Relaxed structures: R-3c GaF3(0001) on R-3c TeO3(0001)

2 cells of GaF3(0001) on 2 of TeO3(0001), with [11-20] along [2-1-10]; the film is strained by +1.1% and +1.1% in the plane and −0.3% along its normal. The learned potential PET-MAD placed the film on the substrate, for up to three pairs of terminations. DFT then relaxed up to 6 Å on each side of the interface, with the rest of the substrate held and the rest of the film rigid, and the same atoms of each slab alone.

The interface (54 F, 18 Ga, 54 O and 18 Te atoms), relaxed in r2SCAN+rVV10:
144
Lattice="2.4415 4.2288 0 -7.3246 4.2288 0 0 0 53.76" pbc="T T F"
O -3 1.966 6.731
O 0.351 1.129 7.102
O 1.716 4.545 7.299
Te -2.31 1.37 8.282
Te -5.026 5.646 8.265
O -0.688 4.101 9.136
O -5.611 4.107 9.212
O -3.314 5.719 9.291
O -3.275 2.679 9.352
O 1.573 2.761 9.397
O -0.813 1.506 9.465
Te -2.426 6.992 10.445
Te 0.011 2.85 10.54
O -4.025 4.127 11.526
O -1.706 5.593 11.539
O -4.025 7.141 11.531
O 0.746 1.42 11.578
O -1.587 2.915 11.56
O 0.855 4.203 11.563
Te -7.307 4.229 12.682
Te -2.459 4.228 12.681
O -0.877 1.299 13.768
O -3.128 2.819 13.768
O -5.761 4.339 13.768
O -0.878 4.339 13.768
O -3.319 5.528 13.768
O -5.57 7.048 13.768
Te -2.442 1.41 14.854
Te -4.883 5.638 14.854
O 0.877 1.52 15.941
O -1.564 2.709 15.941
O -4.197 4.229 15.941
O 0.686 4.229 15.941
O -1.564 5.749 15.941
O -4.005 6.938 15.941
Te -4.883 2.819 17.028
Te 0 2.819 17.028
O -0.687 1.41 18.115
O -3.319 2.929 18.115
O 1.564 2.929 18.115
O -5.761 4.119 18.115
O -0.878 4.119 18.115
O -3.128 5.638 18.115
Te 0 0 19.201
Te -2.442 4.229 19.201
O -1.755 2.819 20.288
O -4.005 4.339 20.288
O 0.878 4.339 20.288
O -6.447 5.528 20.288
O -1.564 5.528 20.288
O -4.197 7.048 20.288
Te -2.431 1.416 21.381
Te -4.894 5.631 21.39
O -0.873 1.528 22.496
O -3.299 2.716 22.478
O 1.554 2.728 22.469
O -5.585 4.208 22.469
O -0.692 4.246 22.479
O -3.311 5.721 22.455
Te -0.006 2.858 23.583
Te -2.433 7.006 23.556
O -4.064 4.121 24.619
O -1.758 5.588 24.647
O -4.044 7.099 24.601
O 0.731 1.468 24.675
O -1.53 2.951 24.725
O 0.914 4.158 24.709
Te -7.213 4.228 25.688
Te -2.559 4.227 25.787
F -0.888 1.231 26.84
O -3.101 2.821 26.842
O -3.299 5.544 26.838
F -5.582 7.105 26.83
O -5.838 4.31 26.866
F -0.877 4.365 26.86
Ga -4.82 5.506 27.922
Ga -2.51 1.532 28.001
F 0.944 1.639 28.993
F 0.602 4.299 29.007
F -1.501 2.696 29.06
F -4.258 4.163 29.106
F -1.56 5.748 29.113
F -4.002 6.823 29.061
Ga 0.043 2.847 30.126
Ga -2.488 7.01 30.173
F -0.589 1.42 31.217
F 1.555 3.007 31.217
F -5.803 4.053 31.244
F -0.905 4.059 31.235
F -3.368 2.962 31.252
F -3.099 5.62 31.269
Ga -0.001 0.011 32.336
Ga -2.443 4.211 32.33
F -1.826 2.816 33.427
F -3.975 4.382 33.423
F 0.908 4.382 33.423
F -6.411 5.471 33.421
F -1.528 5.471 33.421
F -4.267 7.044 33.427
Ga -4.883 5.633 34.521
Ga 0 5.633 34.521
F -0.908 1.555 35.616
F -3.358 2.654 35.613
F 1.525 2.654 35.613
F -5.503 4.222 35.615
F -0.62 4.223 35.615
F -3.35 5.783 35.616
Ga -0.004 2.812 36.71
Ga -2.445 7.04 36.71
F 0.616 1.406 37.808
F -1.533 2.972 37.805
F -3.97 4.061 37.803
F 0.913 4.061 37.803
F -1.826 5.635 37.808
F -3.974 7.201 37.805
Ga -2.441 4.223 38.903
Ga -4.883 8.452 38.903
F -0.916 1.245 39.995
F -3.062 2.813 39.997
F -5.792 4.374 39.998
F -0.908 4.374 39.998
F -3.358 5.473 39.995
F -5.503 7.042 39.997
Ga -4.883 5.619 41.074
Ga -0.009 5.641 41.101
F -6.425 5.752 42.146
F -1.51 2.643 42.194
F -4.229 4.228 42.193
F 0.641 4.227 42.172
F -1.555 5.837 42.213
F -3.981 6.862 42.161
Ga 0.075 2.792 43.251
Ga -4.948 2.86 43.292
F 1.6 2.967 44.324
F -5.883 4.051 44.303
F -0.884 4.12 44.253
F -0.629 1.526 44.416
F -3.39 2.938 44.415
F -3.057 5.669 44.51
Ga -2.359 4.169 45.291
Ga 2.225 4.301 45.568
F 0.665 4.31 46.381
F -6.291 4.564 46.739
F -2.423 3.869 46.966

The strained slab of R-3c GaF3(0001) alone (54 F and 18 Ga atoms), relaxed in r2SCAN+rVV10:
72
Lattice="2.4415 4.2288 0 -7.3246 4.2288 0 0 0 33.6" pbc="T T F"
F -4.934 5.662 6.537
F -1.018 6.094 6.816
F -0.719 1.164 7.164
Ga -2.256 1.421 7.979
Ga -4.941 5.619 8.229
F 0.576 4.136 9.088
F -4.236 4.162 9.084
F -3.908 6.888 9.059
F -1.596 2.705 9.214
F -6.429 5.766 9.249
F -1.456 5.726 9.274
Ga -2.379 6.966 10.246
Ga -0.061 2.855 10.274
F 1.515 3.001 11.33
F -5.795 4.002 11.299
F -3.112 5.619 11.35
F -0.627 1.414 11.358
F -3.344 2.982 11.379
F -0.9 4.09 11.4
Ga -4.877 8.451 12.428
Ga -2.448 4.233 12.455
F -1.827 2.817 13.536
F -3.975 4.384 13.533
F 0.908 4.384 13.533
F -6.412 5.473 13.531
F -1.529 5.473 13.531
F -4.268 7.046 13.536
Ga -4.884 5.635 14.631
Ga 0 5.635 14.631
F -0.909 1.557 15.726
F -3.359 2.656 15.723
F 1.524 2.656 15.723
F -5.504 4.224 15.725
F -0.621 4.224 15.725
F -3.351 5.785 15.726
Ga -0.004 2.813 16.82
Ga -2.446 7.042 16.82
F 0.615 1.408 17.918
F -1.534 2.974 17.914
F -3.971 4.063 17.913
F 0.912 4.063 17.913
F -1.827 5.637 17.918
F -3.975 7.203 17.914
Ga -2.442 4.225 19.012
Ga -4.884 8.454 19.012
F -0.917 1.247 20.104
F -3.062 2.815 20.107
F -5.792 4.376 20.108
F -0.909 4.376 20.108
F -3.359 5.476 20.104
F -5.504 7.044 20.107
Ga -4.884 5.621 21.184
Ga -0.01 5.643 21.21
F -1.51 2.645 22.303
F -4.23 4.23 22.303
F 0.64 4.229 22.282
F -6.426 5.754 22.256
F -1.556 5.839 22.323
F -3.982 6.864 22.271
Ga 0.074 2.794 23.36
Ga -4.949 2.862 23.402
F 1.6 2.969 24.433
F -5.884 4.053 24.412
F -0.885 4.122 24.363
F -0.63 1.528 24.526
F -3.391 2.94 24.525
F -3.058 5.671 24.619
Ga -2.359 4.171 25.401
Ga 2.224 4.303 25.678
F 0.664 4.312 26.491
F -6.291 4.566 26.848
F -2.423 3.871 27.076
